Relaxed structures: I4/mmm In(001) on Fm-3m ZrB12(100)

5 cells of In(001) on 2 of ZrB12(100), with [2-10] along [001]; the film is strained by −0.1% and −0.1% in the plane and +0.5% along its normal. The learned potential PET-MAD placed the film on the substrate, for up to three pairs of terminations. DFT then relaxed up to 6 Å on each side of the interface, with the rest of the substrate held and the rest of the film rigid, and the same atoms of each slab alone.

The interface (B72In25Zr6), relaxed in r2SCAN+rVV10:
103
Lattice="5.2242 5.2242 0 -5.2242 5.2242 0 0 0 34.56" pbc="T T F"
B -0.256 1.526 6.557
B -1.548 5.499 6.566
B 3.676 5.499 6.566
B -0.255 6.75 6.557
B -0.059 3.155 6.838
B -3.195 5.296 6.786
B 2.029 5.296 6.786
B -0.059 8.38 6.838
Zr -2.573 7.782 6.99
Zr 2.651 7.782 6.99
B -4.232 4.239 7.712
B 0.992 4.239 7.712
B -0.902 4.308 7.79
B -4.302 6.114 7.801
B 0.922 6.114 7.801
B -0.902 9.532 7.79
B -0.831 0.838 8.033
B -0.831 6.062 8.033
B -1.7 3.491 9.087
B 1.741 3.482 9.063
B -3.491 6.925 9.095
B 1.733 6.925 9.095
B -1.701 8.715 9.087
B 1.741 8.707 9.063
B -1.706 1.706 9.189
B -1.706 6.931 9.189
B -2.622 4.366 10.349
B 2.602 4.366 10.349
Zr -5.217 5.228 10.342
Zr 0.007 5.228 10.342
B -0.825 2.647 10.376
B 0.857 2.624 10.351
B -2.645 6.048 10.376
B 2.579 6.048 10.376
B 0.857 7.848 10.351
B -0.825 7.872 10.376
B -1.726 1.726 11.618
B 1.726 1.726 11.618
B -3.498 3.498 11.618
B -1.726 3.498 11.618
B 1.726 3.498 11.618
B 3.498 3.498 11.618
B -1.726 6.95 11.618
B 1.726 6.95 11.618
B -0.905 0.907 12.818
B 0.859 0.866 12.792
B -4.32 4.32 12.823
B 0.905 4.321 12.824
B -0.865 4.366 12.793
B 4.36 4.367 12.792
B -0.906 6.131 12.819
B 0.859 6.09 12.794
Zr -2.617 2.616 13.854
Zr 2.608 2.618 13.855
B -0.026 1.773 14.062
B 0.025 3.45 14.062
B -3.451 5.199 14.061
B 1.776 5.201 14.062
B -1.775 5.251 14.06
B 3.452 5.253 14.059
B -0.026 7 14.061
B 0.025 8.676 14.063
B -1.025 4.197 15.231
B 4.199 4.198 15.232
B -4.196 6.249 15.233
B 1.028 6.25 15.232
B -0.673 0.673 15.475
B -4.553 4.555 15.481
B 0.672 4.554 15.48
B -0.674 5.899 15.475
B -1.988 3.235 16.331
B 3.234 3.239 16.33
B -3.235 7.212 16.331
B 1.987 7.216 16.331
B -1.594 6.822 16.55
B -3.63 3.634 16.553
B 1.594 3.628 16.55
B 3.629 6.818 16.551
In -0.011 2.637 17.965
In -2.61 5.23 17.967
In 2.603 5.222 17.965
In 0.01 7.818 17.965
In 5.216 5.224 19.646
In -0.003 5.233 19.685
In 2.642 4.378 21.049
In -0.831 2.599 21.053
In -2.659 6.044 21.056
In 0.855 7.861 21.054
In 1.055 3.131 23.563
In -2.079 4.176 23.563
In -5.214 5.221 23.563
In 2.1 6.265 23.563
In -1.035 7.31 23.563
In -1.037 2.078 25.907
In 3.143 4.168 25.907
In 0.008 5.213 25.907
In -3.126 6.258 25.907
In 1.053 8.347 25.907
In 1.053 3.125 28.271
In -2.081 4.17 28.271
In -5.216 5.215 28.271
In 2.098 6.26 28.271
In -1.036 7.305 28.271

The strained slab of I4/mmm In(001) alone (In25), relaxed in r2SCAN+rVV10:
25
Lattice="5.2242 5.2242 0 -5.2242 5.2242 0 0 0 23.04" pbc="T T F"
In 0.998 3.067 6.478
In -2.139 4.112 6.469
In 2.043 6.199 6.473
In -1.093 7.244 6.478
In -0.049 10.379 6.473
In -1.086 2.034 8.953
In 3.095 4.124 8.958
In -0.04 5.168 8.956
In -3.175 6.211 8.956
In 1.006 8.303 8.954
In -0.005 0.014 11.527
In 1.04 3.148 11.527
In -2.095 4.193 11.527
In 2.084 6.283 11.527
In -1.05 7.328 11.527
In -1.052 2.096 13.871
In 3.127 4.186 13.871
In -0.007 5.231 13.871
In -3.142 6.275 13.871
In 1.038 8.365 13.871
In -0.007 0.009 16.234
In 1.038 3.143 16.234
In -2.097 4.188 16.234
In 2.083 6.278 16.234
In -1.052 7.322 16.234

The interface (B72In25Zr6), relaxed in r2SCAN+rVV10:
103
Lattice="5.2242 5.2242 0 -5.2242 5.2242 0 0 0 34.56" pbc="T T F"
B -0.99 4.23 6.547
B -4.226 6.218 6.547
B 0.999 6.218 6.547
B -0.99 9.454 6.547
B -0.59 0.591 6.617
B -4.633 4.636 6.606
B 0.591 4.636 6.606
B -0.59 5.815 6.617
B -1.958 3.268 7.395
B 3.266 3.268 7.395
B -3.261 7.184 7.391
B 1.963 7.184 7.391
B -1.579 1.582 7.598
B -3.643 3.642 7.591
B 1.581 3.642 7.591
B -1.579 6.807 7.598
B -0.846 2.639 8.806
B 0.852 2.583 8.806
B -2.592 4.377 8.807
B 2.632 4.377 8.807
B -2.642 6.074 8.805
B 2.582 6.074 8.805
B 0.852 7.808 8.806
B -0.846 7.863 8.806
Zr 0.001 5.222 9.048
Zr 0.002 10.446 9.048
B -1.737 1.74 10.08
B -1.714 3.511 10.067
B 1.741 3.483 10.084
B 3.51 3.511 10.067
B -3.506 6.939 10.071
B 1.718 6.939 10.071
B -1.737 6.964 10.08
B 1.741 8.707 10.084
B -0.886 0.886 11.284
B 0.886 0.886 11.284
B -4.338 4.338 11.284
B -0.886 4.338 11.284
B 0.886 4.338 11.284
B 4.338 4.338 11.284
B -0.886 6.111 11.284
B 0.886 6.111 11.284
Zr 2.611 2.613 12.448
B 0.04 1.773 12.54
Zr -2.61 2.612 12.548
B 0.041 3.44 12.531
B 1.784 5.185 12.528
B 3.45 5.191 12.537
B -3.45 5.261 12.537
B -1.785 5.261 12.527
B -0.04 7.009 12.529
B -0.042 8.675 12.54
B -0.849 4.376 13.735
B 0.849 6.074 13.735
B -0.85 0.852 13.763
B 0.933 4.295 13.791
B 4.293 4.303 13.818
B -4.294 6.146 13.819
B -0.935 6.155 13.787
B 0.85 9.596 13.759
B -1.727 3.505 14.832
B 1.726 6.944 14.834
B -1.72 1.729 14.867
B 1.722 8.722 14.865
B 1.681 3.548 15.197
B 3.53 3.555 15.201
B -3.537 6.894 15.206
B -1.69 6.906 15.185
Zr -0.003 5.234 15.923
Zr 0.008 10.436 15.954
B 0.533 2.61 16.094
B -0.546 7.838 16.092
B -1.129 2.656 16.21
B -2.573 4.117 16.192
B 2.584 4.657 16.217
B -2.581 5.799 16.217
B 2.58 6.34 16.198
B 1.113 7.798 16.198
In 2.579 7.83 18.326
In 1.278 4.403 18.708
In -1.307 6.059 18.674
In 0.971 1.283 18.777
In -0.997 9.215 18.769
In -2.449 4.266 20.991
In 2.354 6.101 21.114
In 0.396 3.265 21.398
In -0.492 7.253 21.361
In -0.003 0.054 21.486
In 0.654 1.678 24.107
In -2.481 2.723 24.107
In 1.699 4.812 24.107
In -1.436 5.857 24.107
In -0.391 8.992 24.107
In -0.393 3.76 26.451
In -3.527 4.804 26.451
In 3.786 5.849 26.451
In 0.652 6.894 26.451
In -2.483 7.939 26.451
In 0.652 1.672 28.815
In -2.482 2.717 28.815
In 1.697 4.807 28.815
In -1.438 5.852 28.815
In -0.393 8.986 28.815
